Relaxed structures from a DFT study of these cases:
- an O vacancy with 2 N in place of 2 O beside it near the interface of amorphous Al2O3 on amorphous InGaZnO4
- an O vacancy near the interface of amorphous Al2O3 on amorphous InGaZnO4

They can include metastable forms and reference structures, such as a clean host or a free molecule. Learned potentials proposed many of the starting structures, and made any amorphous part.

A periodic cell (Al52Ga20In20N2O155Zn20, charge +4), relaxed in r2SCAN:
269
Lattice="11 0 0 0 11 0 0 0 25.6374" pbc="T T T"
Ga 8.293 3.764 0.324
O 7.57 9.496 0.252
O 0.266 9.904 0.262
In 2.561 3.955 0.57
Zn 3.554 0.542 0.719
O 5.69 7.169 0.668
Zn 6.97 0.261 0.752
Ga 5.681 5.289 1.141
O 8.971 5.326 1.125
In 3.569 7.514 1.11
In 9.408 9.09 1.069
O 5.863 3.233 1.222
In 10.957 6.142 1.171
O 1.391 7.718 1.158
O 3.832 5.387 1.386
O 9.102 2.724 1.645
O 3.343 9.809 1.632
O 3.079 2.193 1.69
Zn 0.015 2.884 1.651
O 0.392 0.967 1.753
Zn 1.462 9.643 1.863
O 0.93 4.48 2.193
O 5.824 0.306 2.402
O 9.636 7.547 2.548
O 8.767 10.639 2.456
Ga 5.784 2.136 2.625
O 6.39 5.557 2.918
Zn 8.445 5.839 2.979
Ga 10.351 0.304 3.103
O 4.299 7.692 3.124
Ga 2.835 2.029 3.485
Zn 8.855 2.878 3.549
O 0.381 9.733 3.511
In 4.266 9.886 3.527
O 1.033 6.719 3.743
O 7.147 2.138 3.877
O 4.582 2.719 3.935
Zn 4.951 4.722 4.001
Ga 1.312 4.877 4.002
Ga 10.716 7.99 3.992
In 7.358 10.931 4.145
O 2.919 0.377 4.229
O 9.373 4.568 4.252
Zn 2.855 7.127 4.278
In 6.039 7.334 4.324
O 1.607 3.018 4.377
O 10.094 1.48 4.497
O 6.017 9.391 4.503
O 3.18 5.205 4.615
O 7.937 6.9 5.026
Zn 1.584 10.196 5.041
O 2.939 8.834 5.136
Ga 5.699 2.434 5.529
O 8.762 10.071 5.471
O 6.147 4.264 5.597
Zn 0.129 2.939 5.68
O 10.642 8.139 5.801
O 6.548 0.892 5.949
O 0.827 4.912 5.94
In 8.335 5.003 5.968
O 5.048 6.824 6.154
In 2.77 4.09 6.441
In 9.749 0.557 6.486
O 4.123 2.378 6.624
In 8.65 8.265 6.606
O 0.807 10.773 6.731
Zn 0.283 6.549 6.751
In 3.854 8.294 6.949
O 9.702 2.656 7.032
Zn 2.722 0.932 7.086
O 1.489 2.538 7.2
Zn 5.675 5.378 7.331
O 4.112 10.39 7.332
O 9.399 6.308 7.411
O 1.73 7.693 7.608
In 6.316 10.818 7.666
O 7.432 4.448 7.789
O 7.007 8.816 7.793
Ga 0.778 9.3 7.868
O 8.406 0.418 8.134
O 4.009 4.548 8.11
In 8.066 2.543 8.513
O 6.058 1.88 8.638
Ga 4.384 2.688 8.565
O 10.076 9.056 8.596
In 0.21 3.061 8.791
Zn 8.523 5.521 9.025
O 3.292 1.161 9.121
O 4.157 8.314 9.079
O 5.909 6.114 9.204
Ga 3.83 10.22 9.243
O 1.903 9.761 9.342
O 10.891 1.153 9.574
Zn 2.201 7.641 9.577
In 6.287 8.161 9.641
O 9.399 3.825 9.65
O 5.662 10.386 9.82
O 1.668 3.889 10.015
In 9.317 10.922 9.979
Zn 1.594 0.527 10.084
Ga 9.95 7.908 10.099
Ga 4.577 5.261 10.152
O 8.279 7.067 10.207
O 0.45 6.927 10.337
O 4.517 3.396 10.38
Zn 6.085 1.274 10.535
O 8.034 1.515 10.582
O 3.14 6.39 10.721
Ga 2.869 2.977 11.174
O 9.689 9.354 11.28
In 1.195 5.351 11.553
O 2.168 1.38 11.682
In 9.178 2.84 11.7
O 3.399 9.362 11.76
O 5.4 5.89 11.894
Zn 7.481 6.276 11.906
Ga 4.204 7.497 11.908
O 5.899 8.442 11.929
O 5.212 1.217 12.218
O 10.919 3.728 12.242
Zn 5.02 10.319 12.33
O 8.165 4.588 12.41
O 2.848 4.235 12.513
O 10.114 1.098 12.746
Ga 0.936 1.248 13.017
Ga 9.79 8.899 13.065
O 8.302 7.684 13.232
Zn 4.395 4.895 13.344
O 0.565 8.278 13.325
Ga 2.295 9.148 13.251
O 3.25 7.37 13.455
Ga 5.947 2.047 13.634
O 0.694 5.603 13.616
Ga 6.707 8.449 13.712
O 7.811 2.208 13.765
O 5.908 3.865 13.917
O 1.505 10.74 13.888
Al 0.096 4.016 14.035
Al 7.78 4.053 14.037
O 6.264 10.194 14.025
O 1.036 2.534 14.284
O 9.505 9.926 14.546
Al 0.715 7.01 14.568
In 9.328 1.052 14.761
O 9.477 3.89 14.841
O 3.13 9.251 15.052
O 5.795 7.604 15.193
O 5.355 1.493 15.335
O 7.45 5.405 15.29
O 4.1 5.727 15.268
Al 3.612 7.535 15.273
O 10.266 7.261 15.509
Al 1.958 10.437 15.615
Al 6.194 10.959 15.62
O 1.976 6.806 15.745
O 3.092 3.415 15.787
Al 5.727 5.81 15.889
Al 1.47 2.505 16.038
Al 2.458 5.061 16.04
Al 8.773 6.488 16.041
Al 9.877 8.978 15.994
O 0.709 4.265 16.062
O 7.843 0.306 16.191
O 2.31 0.984 16.273
O 8.254 8.216 16.349
O 10.586 1.88 16.41
Al 4.601 2.771 16.384
O 0.495 9.66 16.382
Al 9.974 3.613 16.654
O 5.694 4.15 16.747
O 5.54 9.783 16.754
Al 6.563 8.29 16.855
Al 7.395 4.374 17.043
O 8.126 2.818 17.161
O 3.985 7.676 17.259
N 8.998 5.219 17.362
O 6.55 6.48 17.425
Al 7.948 1.165 17.734
O 2.767 10.162 17.71
O 2.574 5.201 17.823
Al 4.229 9.315 17.841
O 4.339 1.947 17.901
O 1.615 2.542 18.037
Al 2.7 1.041 18.122
Al 1.031 9.574 18.092
Al 2.802 6.858 18.31
O 10.467 3.489 18.495
O 6.53 0.609 18.633
O 1.462 7.946 18.629
O 6.855 8.661 18.641
O 10.231 9.053 18.605
O 9.365 0.805 18.722
Al 10.958 1.756 18.652
Al 1.3 4.243 18.672
O 0.898 0.181 18.851
Al 7.241 6.993 19.044
Al 9.682 5.017 19.128
O 0.299 5.744 19.079
O 8.94 6.729 19.346
Al 10.782 7.456 19.314
Al 5.155 1.582 19.453
O 4.62 9.345 19.644
Al 6.425 10.081 19.734
Al 9.5 10.3 19.661
O 3.393 0.918 19.871
O 3.627 6.635 19.915
N 6.052 6.267 20.293
O 1.993 4.147 20.356
O 0.471 1.904 20.455
O 6.047 2.895 20.455
O 8.003 10.189 20.526
Al 0.975 0.187 20.743
Al 4.888 7.767 20.785
O 5.608 0.399 20.862
O 9.63 4.678 20.879
O 2.104 9.772 20.869
Al 3.786 10.517 20.934
Al 5.924 4.565 21.114
Al 2.935 5.459 21.072
O 0.028 7.537 21.052
O 10.447 10.364 21.101
Al 1.306 2.971 21.511
O 6.268 8.679 21.499
O 4.274 4.555 21.806
Al 10.985 5.797 21.773
Al 1.645 8.214 21.808
Al 6.608 1.654 21.872
O 3.615 8.183 22.01
O 1.767 6.306 22.055
Al 7.609 9.621 22.157
O 8.255 2.352 22.295
Al 8.854 4.199 22.416
O 7.151 4.863 22.39
O 0.994 0.459 22.553
O 2.643 2.433 22.597
O 0.381 4.009 22.588
O 3.892 10.93 22.757
Al 10.597 10.248 22.9
O 6.957 0.093 23.013
O 9.718 5.944 23.038
O 9.065 9.084 23.017
O 5.595 2.43 23.147
Al 4.07 3.323 23.06
Al 2.463 0.796 23.344
O 0.774 8.871 23.3
O 5.033 6.43 23.609
Al 4.145 7.899 23.66
Al 6.59 5.785 23.816
Al 9.275 7.465 23.781
Al 5.347 10.818 23.795
Al 8.73 1.746 23.916
O 10 0.534 24.21
O 9.325 3.56 24.227
Al 0.123 3.924 24.324
O 7.589 7.181 24.259
O 5.353 9.112 24.276
O 4.06 3.453 24.794
O 2.823 8.024 24.78
O 2.154 0.486 25.004
Al 1.046 8.393 25.039
Al 5.723 2.638 25.083
O 7.518 1.966 25.218
O 6.696 4.609 25.154
O 1.005 5.144 25.209
O 10.279 7.643 25.235
O 5.209 0.812 25.268
O 0.597 2.565 25.342
Al 6.555 8.241 25.251
Al 0.445 0.734 25.526

A periodic cell (Al52Ga20In20N2O155Zn20, charge +3, net moment 1 μB), relaxed in r2SCAN:
269
Lattice="11 0 0 0 11 0 0 0 25.6374" pbc="T T T"
O 7.556 9.44 0.233
O 0.257 9.876 0.248
Ga 8.257 3.745 0.358
In 2.543 3.912 0.534
O 5.615 7.106 0.557
Zn 3.571 0.511 0.734
Zn 7.026 0.233 0.788
Ga 5.658 5.254 1.101
O 8.921 5.337 1.074
In 3.524 7.468 1.133
In 9.396 9.061 1.081
O 5.886 3.211 1.188
In 10.921 6.105 1.179
O 1.354 7.689 1.156
O 3.809 5.338 1.35
O 9.081 2.66 1.611
O 3.322 9.768 1.607
O 0.379 0.952 1.738
O 3.087 2.178 1.666
Zn 10.982 2.871 1.652
Zn 1.446 9.629 1.867
O 0.921 4.461 2.163
O 5.782 0.284 2.362
O 8.727 10.633 2.405
O 9.623 7.522 2.542
Ga 5.759 2.113 2.6
O 6.373 5.566 2.854
Zn 8.412 5.823 2.955
Ga 10.312 0.297 3.077
O 4.279 7.677 3.108
Ga 2.818 2.028 3.469
Zn 8.836 2.887 3.524
O 0.345 9.726 3.486
In 4.229 9.868 3.519
O 1.038 6.71 3.712
O 7.143 2.098 3.82
O 4.567 2.697 3.909
Zn 4.959 4.713 3.975
Ga 1.315 4.873 3.981
Ga 10.714 7.967 3.982
In 7.328 10.935 4.146
O 2.867 0.36 4.172
O 9.352 4.575 4.234
O 1.566 3.009 4.332
Zn 2.857 7.114 4.324
In 6.015 7.333 4.311
O 10.069 1.473 4.463
O 5.988 9.397 4.484
O 3.179 5.182 4.585
O 7.915 6.916 4.997
Zn 1.547 10.193 5.041
O 2.92 8.847 5.136
O 8.749 10.071 5.438
Ga 5.703 2.465 5.516
O 6.162 4.273 5.516
Zn 0.132 2.961 5.674
O 10.644 8.155 5.778
O 6.562 0.926 5.947
O 0.839 4.932 5.923
In 8.294 5.015 5.95
O 5.007 6.854 6.121
In 9.737 0.565 6.446
In 2.782 4.125 6.443
O 4.133 2.406 6.61
In 8.643 8.268 6.58
Zn 0.273 6.567 6.747
O 0.789 10.788 6.731
In 3.862 8.343 6.947
O 9.731 2.645 7.015
Zn 2.734 0.976 7.094
O 1.502 2.559 7.183
Zn 5.66 5.421 7.323
O 4.11 10.451 7.317
O 9.383 6.345 7.383
O 1.724 7.724 7.621
In 6.321 10.874 7.681
O 7.425 4.448 7.763
O 7.023 8.873 7.792
Ga 0.794 9.336 7.894
O 8.425 0.446 8.118
O 4.012 4.581 8.091
In 8.086 2.581 8.475
O 6.074 1.924 8.629
Ga 4.406 2.749 8.557
O 10.101 9.087 8.638
In 0.248 3.087 8.79
Zn 8.487 5.564 8.998
O 3.302 1.231 9.143
O 4.181 8.38 9.062
O 5.966 6.166 9.204
Ga 3.844 10.279 9.227
O 1.925 9.821 9.351
O 9.426 3.857 9.609
Zn 2.235 7.655 9.573
In 6.304 8.195 9.634
O 10.899 1.224 9.681
O 5.652 10.474 9.839
In 9.341 10.928 9.944
O 1.715 3.924 9.995
Zn 1.613 0.566 10.134
Ga 9.99 7.924 10.138
Ga 4.674 5.325 10.19
O 8.323 7.095 10.228
O 4.571 3.457 10.379
O 0.502 6.972 10.421
Zn 6.101 1.365 10.543
O 8.058 1.52 10.578
O 3.209 6.435 10.723
Ga 2.91 3.014 11.159
O 9.778 9.406 11.302
In 9.236 2.88 11.598
In 1.278 5.371 11.581
O 2.201 1.426 11.731
O 3.401 9.419 11.818
O 5.466 5.973 11.923
Zn 7.538 6.26 11.915
Ga 4.238 7.562 11.901
O 5.899 8.553 11.86
O 5.237 1.361 12.249
O 10.976 3.729 12.187
Zn 5.023 10.44 12.287
O 8.214 4.55 12.422
O 2.847 4.224 12.529
O 10.132 1.186 12.809
Ga 0.965 1.335 13.062
Ga 9.816 8.919 13.073
O 8.324 7.745 13.191
Zn 4.367 4.994 13.285
Ga 2.282 9.143 13.274
O 3.253 7.347 13.43
O 0.561 8.266 13.436
Ga 6.713 8.524 13.601
Ga 5.947 2.177 13.689
O 0.695 5.575 13.725
O 7.795 2.28 13.89
Al 0.034 3.999 13.919
O 6.361 10.295 13.949
O 1.47 10.768 13.895
O 5.911 4.017 14.112
Al 7.88 4.096 14.075
O 0.985 2.604 14.395
O 9.515 9.918 14.584
In 9.322 1.034 14.749
Al 0.717 6.986 14.672
O 9.554 3.931 14.985
O 5.71 7.722 14.986
O 7.576 5.56 15.076
O 3.094 9.234 15.063
Al 3.72 7.524 15.21
O 5.314 1.474 15.312
O 4.167 5.704 15.288
Al 5.861 5.383 15.632
O 10.259 7.219 15.646
Al 1.923 10.434 15.597
Al 6.237 10.985 15.561
O 2.048 6.789 15.776
O 3.098 3.394 15.864
Al 8.681 6.517 16.043
Al 9.855 8.954 16.021
Al 1.471 2.505 16.117
Al 2.574 5.079 16.083
O 7.845 0.407 16.198
O 2.29 0.965 16.298
Al 4.58 2.663 16.421
O 8.181 8.24 16.369
O 0.496 9.627 16.427
O 10.569 1.811 16.503
O 0.775 4.244 16.506
Al 9.968 3.493 16.723
Al 6.386 8.195 16.651
O 5.564 9.823 16.694
O 5.749 3.97 16.79
O 6.408 6.416 17.138
O 4.107 7.729 17.226
O 8.144 2.891 17.451
N 8.757 5.39 17.616
O 2.793 10.168 17.74
Al 7.962 1.146 17.788
Al 7.128 4.283 17.807
Al 4.279 9.364 17.8
O 4.36 1.821 17.931
O 2.763 5.219 17.877
O 1.627 2.472 18.118
Al 1.107 9.543 18.11
Al 2.692 0.997 18.165
Al 3.046 6.86 18.326
O 10.417 3.416 18.542
Al 1.332 4.255 18.461
O 6.551 0.475 18.644
O 6.626 8.462 18.592
Al 10.954 1.689 18.677
O 1.673 7.923 18.668
O 10.327 8.927 18.663
O 9.365 0.695 18.76
O 8.814 6.49 18.769
Al 7.035 6.795 18.767
O 0.89 0.126 18.895
O 0.277 5.721 18.908
Al 9.761 4.894 19.202
Al 0.068 7.41 19.274
Al 5.158 1.395 19.479
N 6.578 5.134 19.475
O 4.537 9.331 19.642
Al 6.412 9.934 19.681
Al 9.517 10.178 19.677
O 3.381 0.897 19.924
O 3.889 6.596 19.956
O 1.96 4.197 20.274
O 0.443 1.877 20.488
O 6.107 2.58 20.481
O 7.99 9.935 20.463
Al 0.922 0.164 20.794
Al 4.722 7.922 20.824
O 5.592 0.172 20.866
O 9.634 4.724 20.912
O 2.044 9.748 20.871
Al 6.026 4.254 21.021
Al 3.021 5.409 21.021
O 0.034 7.438 21.013
Al 3.731 10.503 20.988
O 10.397 10.338 21.144
Al 1.327 3.002 21.438
O 6.302 8.352 21.397
O 4.359 4.41 21.656
Al 0.053 5.77 21.849
Al 1.624 8.203 21.837
Al 6.634 1.464 21.895
O 1.869 6.301 22.013
O 3.558 8.31 22.067
Al 7.555 9.422 22.117
O 8.257 2.266 22.298
O 7.139 4.81 22.314
Al 8.842 4.178 22.437
O 2.628 2.419 22.543
O 0.971 0.399 22.595
O 0.434 4.025 22.569
O 3.861 10.95 22.783
Al 10.551 10.201 22.939
Al 4.098 3.25 23
O 9.032 8.999 23.004
O 6.915 10.918 22.962
O 5.608 2.332 23.111
O 9.742 5.909 23.07
O 0.723 8.804 23.304
Al 2.431 0.811 23.366
O 4.956 6.356 23.416
Al 6.512 5.732 23.733
Al 4.107 7.826 23.681
Al 9.236 7.407 23.812
Al 5.317 10.761 23.81
Al 8.768 1.746 23.935
O 9.982 0.488 24.229
O 9.334 3.537 24.187
O 7.523 7.127 24.191
O 5.329 9.042 24.236
Al 0.125 3.913 24.31
O 4.058 3.405 24.733
O 2.784 7.956 24.779
O 2.154 0.482 25.022
Al 5.731 2.595 25.055
O 6.658 4.558 25.073
Al 1.014 8.349 25.056
O 7.515 1.923 25.186
O 0.993 5.138 25.187
O 10.239 7.619 25.247
Al 6.539 8.197 25.232
O 5.214 0.771 25.26
O 0.592 2.545 25.311
Al 0.443 0.709 25.538

A periodic cell (Al52Ga20In20N2O155Zn20, charge +2, net moment 2 μB), relaxed in r2SCAN:
269
Lattice="11 0 0 0 11 0 0 0 25.6374" pbc="T T T"
O 7.605 9.456 0.197
Ga 8.322 3.798 0.345
O 0.255 9.874 0.285
In 2.601 3.935 0.49
O 5.693 7.147 0.59
Zn 3.567 0.503 0.737
Zn 7.072 0.218 0.828
In 9.421 9.035 1.036
Ga 5.697 5.273 1.121
O 9.001 5.375 1.079
In 10.982 6.113 1.09
In 3.583 7.499 1.098
O 1.387 7.695 1.115
O 5.869 3.188 1.217
O 3.843 5.374 1.326
O 3.077 2.185 1.638
O 9.126 2.707 1.604
Zn 0.03 2.896 1.622
O 3.339 9.761 1.61
O 0.388 0.976 1.733
Zn 1.467 9.601 1.881
O 0.983 4.486 2.105
O 5.809 0.256 2.396
O 8.742 10.626 2.392
O 9.655 7.539 2.514
Ga 5.793 2.089 2.619
O 6.413 5.554 2.873
Zn 8.47 5.832 2.958
Ga 10.325 0.299 3.064
O 4.316 7.677 3.098
Ga 2.828 2.027 3.443
Zn 8.859 2.885 3.515
O 0.361 9.732 3.484
In 4.264 9.863 3.521
O 1.068 6.717 3.685
O 7.183 2.075 3.825
O 4.581 2.677 3.91
Ga 1.347 4.878 3.939
Zn 4.997 4.692 3.985
Ga 10.737 7.966 3.965
O 2.879 0.354 4.138
O 9.37 4.566 4.247
In 7.357 10.918 4.161
O 1.563 3.011 4.289
Zn 2.888 7.107 4.296
In 6.04 7.319 4.32
O 10.085 1.462 4.464
O 6.014 9.38 4.506
O 3.206 5.171 4.558
O 7.94 6.903 5.006
Zn 1.572 10.192 5.03
O 2.939 8.838 5.122
Ga 5.686 2.44 5.537
O 6.174 4.238 5.534
O 8.772 10.072 5.466
Zn 0.114 2.983 5.642
O 10.655 8.134 5.76
O 6.545 0.901 5.944
O 0.856 4.932 5.881
In 8.297 4.995 5.963
O 5.021 6.829 6.127
In 2.781 4.105 6.414
In 9.757 0.575 6.467
O 4.111 2.376 6.605
In 8.669 8.26 6.601
Zn 0.284 6.55 6.733
O 0.811 10.775 6.721
In 3.865 8.318 6.942
O 9.703 2.667 6.999
Zn 2.712 0.959 7.095
O 1.478 2.557 7.154
O 4.11 10.423 7.309
Zn 5.65 5.41 7.364
O 9.405 6.32 7.389
O 1.732 7.705 7.606
In 6.321 10.852 7.681
O 7.422 4.462 7.79
O 7.024 8.847 7.796
Ga 0.796 9.316 7.883
O 8.413 0.45 8.119
O 3.988 4.553 8.068
In 8.067 2.584 8.496
O 6.051 1.921 8.636
Ga 4.379 2.74 8.568
O 10.091 9.063 8.591
In 0.232 3.072 8.772
Zn 8.521 5.549 9.02
O 3.289 1.203 9.118
O 4.173 8.355 9.06
O 5.924 6.143 9.248
Ga 3.839 10.251 9.216
O 1.921 9.787 9.344
O 10.911 1.161 9.556
O 9.436 3.842 9.631
Zn 2.22 7.615 9.567
In 6.289 8.177 9.643
O 5.654 10.446 9.82
O 1.676 3.9 10.008
In 9.321 10.951 9.96
Zn 1.609 0.544 10.106
Ga 9.972 7.922 10.108
O 8.301 7.098 10.219
Ga 4.657 5.316 10.271
O 4.517 3.448 10.395
O 0.463 6.931 10.368
Zn 6.086 1.329 10.55
O 8.04 1.543 10.565
O 3.172 6.421 10.75
Ga 2.865 3.009 11.196
O 9.763 9.404 11.264
In 1.175 5.324 11.577
O 2.171 1.394 11.707
In 9.208 2.881 11.658
O 3.369 9.403 11.826
Zn 7.522 6.298 11.939
Ga 4.2 7.553 11.925
O 5.866 8.543 11.902
O 5.422 5.971 11.976
O 5.182 1.32 12.235
O 10.987 3.623 12.279
Zn 4.978 10.411 12.336
O 8.159 4.567 12.378
O 2.79 4.221 12.562
O 10.075 1.087 12.747
Ga 0.902 1.278 13.011
Ga 9.783 8.99 13.057
O 8.292 7.804 13.184
Ga 2.263 9.139 13.297
Zn 4.304 4.982 13.352
O 0.522 8.3 13.403
O 3.233 7.361 13.467
O 0.537 5.617 13.61
Ga 5.881 2.162 13.671
Ga 6.666 8.505 13.662
O 7.732 2.255 13.751
O 1.47 10.75 13.903
Al 7.803 4.091 14.028
O 6.271 10.262 14.018
Al 0.091 3.981 14.058
O 5.863 3.991 14.083
O 0.943 2.453 14.387
Al 0.64 6.988 14.606
O 9.493 10 14.562
In 9.292 1.149 14.74
O 9.453 3.773 14.895
O 7.537 5.601 14.988
O 5.709 7.65 15.087
O 3.066 9.229 15.118
O 5.289 1.504 15.332
Al 3.631 7.506 15.267
O 4.103 5.712 15.352
Al 6.199 0.008 15.612
O 10.194 7.254 15.57
Al 1.877 10.428 15.624
Al 5.843 5.545 15.65
O 1.956 6.785 15.729
O 3.071 3.42 15.896
O 0.687 4.285 16.027
Al 8.622 6.538 16.021
Al 9.832 8.989 15.961
Al 1.456 2.51 16.101
Al 2.426 5.074 16.109
O 7.817 0.485 16.198
O 2.254 0.954 16.332
Al 4.592 2.747 16.432
O 8.189 8.309 16.356
O 0.438 9.641 16.45
O 10.552 1.927 16.602
Al 9.967 3.685 16.689
Al 6.441 8.227 16.742
O 5.529 9.805 16.733
O 5.73 4.087 16.777
O 6.609 6.454 17.191
O 3.988 7.673 17.288
N 8.906 5.244 17.379
O 8.079 2.959 17.519
Al 7.932 1.235 17.797
Al 7.128 4.42 17.79
Al 4.206 9.331 17.791
O 2.719 10.127 17.792
O 4.352 1.865 17.927
O 2.395 5.261 17.933
O 1.655 2.559 18.073
Al 2.664 1.016 18.165
Al 0.998 9.543 18.163
Al 2.867 6.868 18.396
O 10.575 3.634 18.491
O 6.532 0.516 18.628
Al 10.924 1.787 18.554
O 6.713 8.496 18.612
O 1.415 7.832 18.68
O 9.338 0.835 18.78
O 10.284 9.085 18.779
O 0.878 0.218 18.851
Al 1.34 4.162 18.878
Al 7.359 6.891 18.869
O 9.089 6.763 19.217
Al 9.587 4.941 19.258
Al 5.155 1.453 19.48
N 6.704 5.25 19.474
Al 10.782 7.479 19.489
O 4.561 9.352 19.607
Al 6.416 9.987 19.645
Al 9.487 10.35 19.718
O 3.374 0.947 19.928
O 0.197 5.591 19.854
O 3.853 6.624 19.948
O 0.498 2.024 20.386
O 2.229 4.094 20.436
O 6.128 2.587 20.511
O 7.968 10.043 20.483
O 8.748 4.231 20.583
Al 0.949 0.296 20.73
Al 4.768 7.944 20.759
O 5.577 0.187 20.858
O 2.063 9.86 20.865
Al 6.269 4.289 20.985
Al 3.76 10.552 20.991
Al 3.183 5.421 21.119
O 0.142 7.705 21.193
O 10.401 10.535 21.157
O 6.341 8.333 21.381
Al 1.383 2.954 21.536
O 4.561 4.467 21.694
Al 0.262 5.907 21.72
Al 6.664 1.448 21.898
Al 1.704 8.353 21.861
O 1.996 6.35 22.048
O 3.627 8.39 22.03
Al 7.567 9.431 22.103
Al 8.82 4.132 22.344
O 8.274 2.196 22.351
O 0.312 4.043 22.442
O 1.004 0.648 22.525
O 7.124 4.755 22.484
O 2.697 2.531 22.674
O 9.715 5.932 22.697
O 3.868 10.987 22.798
O 9.084 9.028 22.942
Al 10.583 10.302 22.912
Al 4.239 3.298 23.005
O 6.918 10.894 22.96
O 5.638 2.235 23.169
O 0.855 9.043 23.331
Al 2.465 0.875 23.386
O 4.977 6.398 23.511
Al 9.285 7.386 23.644
Al 4.145 7.884 23.657
Al 6.529 5.743 23.801
Al 5.337 10.805 23.814
Al 8.786 1.758 23.974
O 10.02 0.505 24.244
O 9.347 3.578 24.184
Al 0.145 3.891 24.234
O 7.59 7.14 24.161
O 5.359 9.076 24.243
O 4.167 3.46 24.746
O 2.817 7.999 24.754
O 2.152 0.454 25.018
Al 1.053 8.408 25.024
Al 5.758 2.549 25.11
O 1.036 5.115 25.092
O 10.324 7.584 25.084
O 7.545 1.921 25.231
O 6.723 4.624 25.187
Al 6.586 8.21 25.2
O 5.231 0.75 25.312
O 0.611 2.541 25.265
Al 0.454 0.712 25.545
